Relaxed crystal structures

Li(NH3)Br (P21/m), relaxed in r2SCAN+rVV10:
{"group": "P2_1/m", "cell": {"a": 3.988, "b": 5.503, "c": 7.011, "beta": 104.28}, "sites": [["Li", "2e", 0.2198, 0.25, 0.0847], ["N", "2e", 0.0531, 0.25, 0.3366], ["H", "2e", 0.2313, 0.25, 0.4687], ["H", "4f", 0.0988, 0.6011, 0.6646], ["Br", "2e", 0.6168, 0.25, 0.8392]]}

Li(NH3)Cl (Pmn21), relaxed in r2SCAN+rVV10:
{"group": "Pmn2_1", "cell": {"a": 3.95, "b": 5.76, "c": 6.295}, "sites": [["Li", "2a", 0, 0.0999, 0], ["Cl", "2a", 0, 0.0931, 0.3757], ["N", "2a", 0, 0.4056, 0.8421], ["H", "2a", 0, 0.3398, 0.6916], ["H", "4b", 0.2025, 0.5144, 0.85]]}

LiPH3Cl (Pc), relaxed in r2SCAN+rVV10:
{"group": "Pn", "cell": {"a": 3.999, "b": 6.87, "c": 6.642, "beta": 91.47}, "sites": [["Li", "2a", 0, 0.0552, 0], ["Cl", "2a", -0.005, 0.0546, 0.3503], ["P", "2a", 0.0253, 0.4033, 0.825], ["H", "2a", 0.3316, 0.481, 0.7605], ["H", "2a", 0.8948, 0.3701, 0.6279], ["H", "2a", 0.8723, 0.5875, 0.8498]]}

LiPH3Cl (P21/m), relaxed in r2SCAN+rVV10:
{"group": "P2_1/m", "cell": {"a": 4.269, "b": 5.011, "c": 7.991, "beta": 93.85}, "sites": [["Li", "2e", 0.2716, 0.25, 0.0568], ["Cl", "2e", 0.7525, 0.25, 0.9154], ["P", "2e", 0.6524, 0.25, 0.3489], ["H", "2e", 0.6512, 0.25, 0.5269], ["H", "4f", -0.1241, 0.4586, 0.3435]]}

Li(NH3)Cl (Cmc21), relaxed in r2SCAN+rVV10:
{"group": "Cmc2_1", "cell": {"a": 3.834, "b": 13.278, "c": 5.488}, "sites": [["Li", "4a", 0, 0.3171, 0.255], ["Cl", "4a", 0, 0.1668, 0.4989], ["N", "4a", 0, 0.4231, 0.5178], ["H", "4a", 0, 0.4975, 0.4745], ["H", "8b", 0.2085, 0.4119, 0.6293]]}

Li2SiH4Cl2 (P3), relaxed in r2SCAN+rVV10:
{"group": "P3", "cell": {"a": 4.144, "c": 9.794}, "sites": [["Li", "1b", "1/3", "2/3", 0.012], ["Cl", "1c", "2/3", "1/3", 0.9813], ["Cl", "1b", "1/3", "2/3", 0.2588], ["Li", "1c", "2/3", "1/3", 0.2354], ["H", "1c", "2/3", "1/3", 0.4753], ["Si", "1c", "2/3", "1/3", 0.6269], ["H", "3d", 0.0029, 0.3328, 0.6755]]}
